Relaxed structures from a DFT study of the etch step (*Ge)(*GeH)2GeH + HCl(g) → (*Ge)(*GeH)2GeCl + H2(g) (HCl replacing H) on Ge(110), with one H on each top Ge atom

They can include metastable forms, forms that only their symmetry keeps from distorting, and reference structures, such as a clean host or a free molecule. Many lattices were held, and may come from another functional. Learned potentials proposed many of the starting structures, and made any amorphous part.

A slab (1 Cl, 60 Ge and 25 H atoms), relaxed in r2SCAN+rVV10 with the first 24 atoms held:
86
Lattice="11.9997 0 0 0 11.3135 0 0 0 27.5" pbc="T T F"
H 2 0.518 6
H 6 0.518 6
H 10 0.518 6
H 0 3.724 6
H 4 3.724 6
H 8 3.724 6
H 2 6.175 6
H 6 6.175 6
H 10 6.175 6
H 0 9.381 6
H 4 9.381 6
H 8 9.381 6
Ge 2 1.414 7.253
Ge 6 1.414 7.253
Ge 10 1.414 7.253
Ge 0 2.828 7.253
Ge 4 2.828 7.253
Ge 8 2.828 7.253
Ge 2 7.071 7.253
Ge 6 7.071 7.253
Ge 10 7.071 7.253
Ge 0 8.485 7.253
Ge 4 8.485 7.253
Ge 8 8.485 7.253
Ge 2 0 9.237
Ge 6 -0.001 9.237
Ge 10 0.002 9.238
Ge 0 4.244 9.236
Ge 3.998 4.243 9.238
Ge 8 4.245 9.237
Ge 1.998 5.657 9.238
Ge 5.999 5.656 9.238
Ge 10 5.657 9.239
Ge 3.999 9.9 9.236
Ge 8.001 9.902 9.237
Ge 11.998 9.901 9.236
Ge 1.996 1.41 11.236
Ge 5.998 1.413 11.232
Ge 9.998 1.413 11.234
Ge 3.995 2.828 11.235
Ge 7.998 2.831 11.235
Ge 11.998 2.83 11.232
Ge 1.99 7.069 11.234
Ge 5.995 7.067 11.235
Ge 9.993 7.065 11.238
Ge 3.992 8.482 11.229
Ge 7.994 8.486 11.232
Ge 11.99 8.488 11.233
Ge 9.995 0.004 13.232
Ge 3.994 4.244 13.231
Ge 7.996 4.232 13.243
Ge 11.997 4.239 13.233
Ge 1.994 5.659 13.234
Ge 6 5.655 13.235
Ge 9.996 5.654 13.24
Ge 3.989 9.889 13.231
Ge 8.001 9.894 13.235
Ge 11.992 9.895 13.235
Ge 1.993 11.311 13.233
Ge 5.993 11.298 13.22
Ge 1.99 1.423 15.213
Ge 5.983 1.432 15.179
Ge 10 1.416 15.22
Ge 3.984 2.818 15.211
Ge 7.997 2.801 15.228
Ge 11.992 2.812 15.212
Ge 2 7.082 15.216
Ge 6.004 7.084 15.214
Ge 10.001 7.083 15.22
Ge 0.001 8.471 15.218
Ge 4.002 8.467 15.213
Ge 8.003 8.473 15.219
H 5.947 0.502 16.425
H 1.996 0.519 16.471
H 10.015 0.499 16.464
H 4.005 3.713 16.474
H 7.975 3.701 16.487
H 11.995 3.717 16.469
H 1.999 6.173 16.47
H 6.001 6.176 16.47
H 9.998 6.176 16.475
H 0.001 9.378 16.473
H 4.003 9.376 16.467
H 8 9.384 16.472
H 7.083 0.527 17.79
Cl 7.862 0.576 18.817

A slab (1 Cl, 60 Ge and 25 H atoms), relaxed in r2SCAN+rVV10 with the first 24 atoms held:
86
Lattice="11.9997 0 0 0 11.3135 0 0 0 27.5" pbc="T T F"
H 2 0.518 6
H 6 0.518 6
H 10 0.518 6
H 0 3.724 6
H 4 3.724 6
H 8 3.724 6
H 2 6.175 6
H 6 6.175 6
H 10 6.175 6
H 0 9.381 6
H 4 9.381 6
H 8 9.381 6
Ge 2 1.414 7.253
Ge 6 1.414 7.253
Ge 10 1.414 7.253
Ge 0 2.828 7.253
Ge 4 2.828 7.253
Ge 8 2.828 7.253
Ge 2 7.071 7.253
Ge 6 7.071 7.253
Ge 10 7.071 7.253
Ge 0 8.485 7.253
Ge 4 8.485 7.253
Ge 8 8.485 7.253
Ge 10 -0.001 9.237
Ge 0 4.243 9.236
Ge 4.001 4.246 9.235
Ge 8 4.244 9.237
Ge 1.999 5.657 9.237
Ge 6.001 5.66 9.243
Ge 10 5.658 9.239
Ge 0 9.901 9.235
Ge 3.999 9.898 9.238
Ge 8.001 9.899 9.239
Ge 2.001 11.312 9.236
Ge 6 11.309 9.234
Ge 2.006 1.406 11.235
Ge 6.004 1.406 11.231
Ge 10.003 1.405 11.237
Ge 0.005 2.819 11.227
Ge 4.006 2.826 11.228
Ge 8.004 2.825 11.231
Ge 1.997 7.07 11.232
Ge 6.001 7.068 11.244
Ge 10.002 7.068 11.236
Ge -0.001 8.489 11.231
Ge 4.001 8.485 11.237
Ge 8.001 8.486 11.24
Ge 0.007 4.221 13.227
Ge 4.006 4.246 13.22
Ge 8.009 4.243 13.225
Ge 1.996 5.647 13.22
Ge 10.016 5.646 13.227
Ge 6.008 5.66 13.247
Ge 0.006 9.888 13.239
Ge 2.005 11.307 13.235
Ge 6.004 11.283 13.221
Ge 10.005 11.305 13.237
Ge 3.996 9.879 13.251
Ge 8.012 9.88 13.255
Ge 6.003 1.476 15.141
Ge 2.001 1.414 15.218
Ge 10.009 1.409 15.222
Ge 0.004 2.804 15.215
Ge 3.979 2.826 15.206
Ge 8.03 2.821 15.212
Ge 2 7.053 15.206
Ge 6.003 7.079 15.237
Ge 10.008 7.06 15.209
Ge 0.007 8.449 15.212
Ge 3.99 8.448 15.231
Ge 8.014 8.45 15.236
H 2.016 0.513 16.476
H 10.001 0.507 16.479
H 0.005 3.715 16.467
H 4.015 3.715 16.473
H 7.996 3.711 16.478
H 1.989 6.135 16.454
H 10.023 6.146 16.459
H 6.003 6.161 16.484
H 3.95 9.345 16.486
H 8.059 9.343 16.494
H 0.012 9.351 16.471
Cl 5.998 0.224 16.959
H 2.761 10.054 19.039
H 3.406 10.066 19.409

A slab (1 Cl, 60 Ge and 25 H atoms), relaxed in r2SCAN+rVV10 with the first 24 atoms held:
86
Lattice="11.9997 0 0 0 11.3135 0 0 0 27.5" pbc="T T F"
H 2 0.518 6
H 6 0.518 6
H 10 0.518 6
H 0 3.724 6
H 4 3.724 6
H 8 3.724 6
H 2 6.175 6
H 6 6.175 6
H 10 6.175 6
H 0 9.381 6
H 4 9.381 6
H 8 9.381 6
Ge 2 1.414 7.253
Ge 6 1.414 7.253
Ge 10 1.414 7.253
Ge 0 2.828 7.253
Ge 4 2.828 7.253
Ge 8 2.828 7.253
Ge 2 7.071 7.253
Ge 6 7.071 7.253
Ge 10 7.071 7.253
Ge 0 8.485 7.253
Ge 4 8.485 7.253
Ge 8 8.485 7.253
Ge 2.001 0 9.237
Ge 6.001 -0.001 9.236
Ge 10 0 9.237
Ge 3.997 4.245 9.235
Ge 7.996 4.242 9.239
Ge 11.997 4.247 9.234
Ge 1.998 5.658 9.238
Ge 5.998 5.656 9.238
Ge 9.995 5.656 9.238
Ge 0 9.901 9.236
Ge 4.001 9.9 9.236
Ge 8.001 9.9 9.236
Ge 2 1.413 11.233
Ge 5.999 1.413 11.23
Ge 10.001 1.412 11.232
Ge 0 2.832 11.229
Ge 3.999 2.831 11.23
Ge 8 2.829 11.236
Ge 2 7.067 11.234
Ge 6 7.062 11.239
Ge 9.999 7.064 11.237
Ge 0 8.484 11.23
Ge 4.001 8.482 11.231
Ge 7.999 8.482 11.23
Ge 2.001 -0.001 13.23
Ge 10.007 0.001 13.229
Ge 0.002 4.238 13.232
Ge 4.001 4.237 13.234
Ge 6.007 5.646 13.237
Ge 9.998 5.65 13.236
Ge 2.002 5.656 13.233
Ge 0.003 9.893 13.23
Ge 3.999 9.893 13.23
Ge 8.001 9.904 13.221
Ge 5.997 11.312 13.224
Ge 8.003 4.223 13.25
Ge 2.005 1.424 15.211
Ge 5.999 1.411 15.208
Ge 10.013 1.416 15.215
Ge 0.006 2.812 15.212
Ge 4.007 2.806 15.211
Ge 8.003 2.788 15.232
Ge 2.005 7.082 15.214
Ge 6.001 7.078 15.216
Ge 10.011 7.084 15.212
Ge 0.009 8.474 15.215
Ge 4.004 8.47 15.213
Ge 8.005 8.462 15.19
H 5.976 0.496 16.448
H 2.003 0.515 16.465
H 10.037 0.495 16.459
H 0.005 3.718 16.469
H 4.012 3.709 16.469
H 7.998 3.694 16.488
H 2.005 6.176 16.47
H 6.013 6.18 16.477
H 9.997 6.184 16.473
H 0.003 9.379 16.472
H 4.008 9.375 16.47
H 8.005 9.375 16.454
H 8.011 10.654 17.831
Cl 8.018 0.103 18.867

A slab (1 Cl, 60 Ge and 25 H atoms), relaxed in r2SCAN+rVV10 with the first 24 atoms held:
86
Lattice="11.9997 0 0 0 11.3135 0 0 0 27.5" pbc="T T F"
H 2 0.518 6
H 6 0.518 6
H 10 0.518 6
H 0 3.724 6
H 4 3.724 6
H 8 3.724 6
H 2 6.175 6
H 6 6.175 6
H 10 6.175 6
H 0 9.381 6
H 4 9.381 6
H 8 9.381 6
Ge 2 1.414 7.253
Ge 6 1.414 7.253
Ge 10 1.414 7.253
Ge 0 2.828 7.253
Ge 4 2.828 7.253
Ge 8 2.828 7.253
Ge 2 7.071 7.253
Ge 6 7.071 7.253
Ge 10 7.071 7.253
Ge 0 8.485 7.253
Ge 4 8.485 7.253
Ge 8 8.485 7.253
Ge 2.002 0 9.238
Ge 6.003 -0.001 9.236
Ge 10.003 0.001 9.238
Ge 0 4.244 9.236
Ge 4 4.245 9.236
Ge 8.001 4.245 9.236
Ge 2 5.657 9.238
Ge 6 5.657 9.238
Ge 10.001 5.658 9.239
Ge 0.003 9.901 9.236
Ge 4.002 9.9 9.236
Ge 8.003 9.901 9.236
Ge 2.001 1.41 11.236
Ge 6.002 1.412 11.23
Ge 10.002 1.411 11.236
Ge 0.002 2.829 11.233
Ge 4 2.828 11.231
Ge 8.002 2.83 11.232
Ge 2.001 7.066 11.235
Ge 6.002 7.066 11.236
Ge 10.002 7.067 11.237
Ge 0.002 8.486 11.232
Ge 4.001 8.484 11.231
Ge 8.002 8.485 11.231
Ge 0.002 4.236 13.235
Ge 4.002 4.237 13.232
Ge 8.002 4.236 13.233
Ge 2.001 5.653 13.233
Ge 6.002 5.653 13.234
Ge 10.002 5.653 13.235
Ge 0.004 9.893 13.235
Ge 4 9.89 13.233
Ge 8.006 9.892 13.234
Ge 2.003 11.311 13.234
Ge 6.002 11.303 13.221
Ge 10.005 11.312 13.235
Ge 2.003 1.423 15.216
Ge 6.002 1.436 15.183
Ge 10.004 1.422 15.217
Ge 0.003 2.811 15.217
Ge 3.998 2.817 15.217
Ge 8.008 2.814 15.217
Ge 2.003 7.078 15.214
Ge 6.005 7.076 15.215
Ge 10.003 7.079 15.216
Ge 0.004 8.465 15.213
Ge 4.005 8.461 15.212
Ge 8.003 8.465 15.212
H 5.996 0.507 16.43
H 2.003 0.517 16.472
H 9.999 0.515 16.474
H 0.002 3.717 16.472
H 4.013 3.718 16.474
H 7.992 3.717 16.473
H 2.002 6.17 16.469
H 6.004 6.17 16.471
H 10 6.172 16.472
H 0.002 9.37 16.47
H 4.003 9.369 16.468
H 8 9.372 16.469
H 5.976 1.529 18.039
Cl 6.026 2.375 19.007

A slab (1 Cl, 60 Ge and 25 H atoms), relaxed in r2SCAN+rVV10 with the first 24 atoms held:
86
Lattice="11.9997 0 0 0 11.3135 0 0 0 27.5" pbc="T T F"
H 2 0.518 6
H 6 0.518 6
H 10 0.518 6
H 0 3.724 6
H 4 3.724 6
H 8 3.724 6
H 2 6.175 6
H 6 6.175 6
H 10 6.175 6
H 0 9.381 6
H 4 9.381 6
H 8 9.381 6
Ge 2 1.414 7.253
Ge 6 1.414 7.253
Ge 10 1.414 7.253
Ge 0 2.828 7.253
Ge 4 2.828 7.253
Ge 8 2.828 7.253
Ge 2 7.071 7.253
Ge 6 7.071 7.253
Ge 10 7.071 7.253
Ge 0 8.485 7.253
Ge 4 8.485 7.253
Ge 8 8.485 7.253
Ge 2.001 0 9.238
Ge 10.001 0 9.236
Ge 0.001 4.247 9.234
Ge 4.001 4.244 9.237
Ge 8 4.245 9.237
Ge 2.001 5.658 9.238
Ge 6 5.657 9.238
Ge 10 5.658 9.239
Ge 0.001 9.901 9.236
Ge 4 9.899 9.237
Ge 8.002 9.902 9.235
Ge 6 11.312 9.236
Ge 1.997 1.41 11.236
Ge 5.998 1.411 11.23
Ge 9.999 1.413 11.231
Ge 3.998 2.829 11.233
Ge 7.998 2.83 11.234
Ge 11.998 2.833 11.23
Ge 1.997 7.067 11.235
Ge 5.999 7.066 11.237
Ge 9.997 7.067 11.237
Ge 3.998 8.484 11.233
Ge 7.998 8.486 11.23
Ge 11.997 8.485 11.232
Ge 9.998 0.002 13.229
Ge 3.999 4.24 13.232
Ge 7.998 4.234 13.239
Ge 11.998 4.239 13.234
Ge 1.998 5.655 13.234
Ge 6 5.655 13.237
Ge 9.997 5.655 13.237
Ge 3.992 9.892 13.235
Ge 8 9.894 13.231
Ge 11.993 9.892 13.235
Ge 1.993 11.309 13.234
Ge 5.995 11.302 13.22
Ge 1.991 1.422 15.214
Ge 5.993 1.432 15.182
Ge 10.002 1.418 15.215
Ge 3.989 2.811 15.21
Ge 8.003 2.806 15.223
Ge 11.995 2.814 15.215
Ge 1.997 7.081 15.215
Ge 5.999 7.083 15.216
Ge 9.995 7.082 15.217
Ge 3.998 8.466 15.215
Ge 7.997 8.471 15.213
Ge 11.996 8.466 15.215
H 5.967 0.495 16.424
H 1.995 0.518 16.472
H 10.011 0.501 16.461
H 4.007 3.709 16.471
H 7.983 3.709 16.478
H 11.996 3.718 16.473
H 1.998 6.173 16.471
H 5.999 6.177 16.472
H 9.993 6.176 16.473
H 3.999 9.373 16.47
H 7.995 9.38 16.469
H 11.992 9.372 16.471
H 7.126 0.633 17.807
Cl 7.878 0.888 18.823

A slab (1 Cl, 60 Ge and 23 H atoms), relaxed in r2SCAN+rVV10 with the first 24 atoms held:
84
Lattice="11.9997 0 0 0 11.3135 0 0 0 27.5" pbc="T T F"
H 2 0.518 6
H 6 0.518 6
H 10 0.518 6
H 0 3.724 6
H 4 3.724 6
H 8 3.724 6
H 2 6.175 6
H 6 6.175 6
H 10 6.175 6
H 0 9.381 6
H 4 9.381 6
H 8 9.381 6
Ge 2 1.414 7.253
Ge 6 1.414 7.253
Ge 10 1.414 7.253
Ge 0 2.828 7.253
Ge 4 2.828 7.253
Ge 8 2.828 7.253
Ge 2 7.071 7.253
Ge 6 7.071 7.253
Ge 10 7.071 7.253
Ge 0 8.485 7.253
Ge 4 8.485 7.253
Ge 8 8.485 7.253
Ge 2.002 -0.001 9.237
Ge 9.999 -0.001 9.236
Ge 3.995 4.243 9.236
Ge 7.995 4.243 9.236
Ge 11.998 4.244 9.235
Ge 1.998 5.659 9.237
Ge 5.996 5.656 9.238
Ge 9.998 5.656 9.236
Ge 0 9.903 9.236
Ge 3.999 9.897 9.24
Ge 8.003 9.898 9.239
Ge 6.001 11.307 9.232
Ge 2.001 1.406 11.236
Ge 5.999 1.406 11.228
Ge 10 1.408 11.233
Ge 0.001 2.822 11.225
Ge 4.001 2.826 11.229
Ge 7.999 2.826 11.229
Ge 1.996 7.073 11.231
Ge 5.998 7.069 11.235
Ge 10.002 7.07 11.23
Ge 3.998 8.488 11.242
Ge 8 8.486 11.237
Ge 11.998 8.492 11.233
Ge 9.999 0 13.235
Ge 0 4.228 13.223
Ge 8.002 4.25 13.218
Ge 3.998 4.252 13.217
Ge 1.99 5.653 13.22
Ge 6.001 5.666 13.238
Ge 10.009 5.653 13.221
Ge 8.007 9.886 13.248
Ge 11.997 9.892 13.243
Ge 1.998 11.31 13.238
Ge 5.998 11.29 13.221
Ge 3.991 9.884 13.256
Ge 5.998 1.487 15.14
Ge 1.994 1.42 15.219
Ge 10.002 1.422 15.219
Ge -0.001 2.814 15.211
Ge 3.973 2.834 15.205
Ge 8.023 2.834 15.208
Ge 1.995 7.064 15.204
Ge 6.004 7.086 15.226
Ge 10.003 7.061 15.207
Ge 3.989 8.452 15.234
Ge 8.015 8.458 15.228
Ge 11.999 8.453 15.215
H 2.004 0.523 16.479
H 9.993 0.522 16.478
H 0 3.725 16.463
H 4.008 3.725 16.47
H 7.989 3.726 16.473
H 1.983 6.146 16.452
H 10.011 6.146 16.456
H 6.007 6.163 16.471
H 3.948 9.344 16.494
H 8.055 9.35 16.488
H 0.001 9.353 16.475
Cl 5.999 0.231 16.954
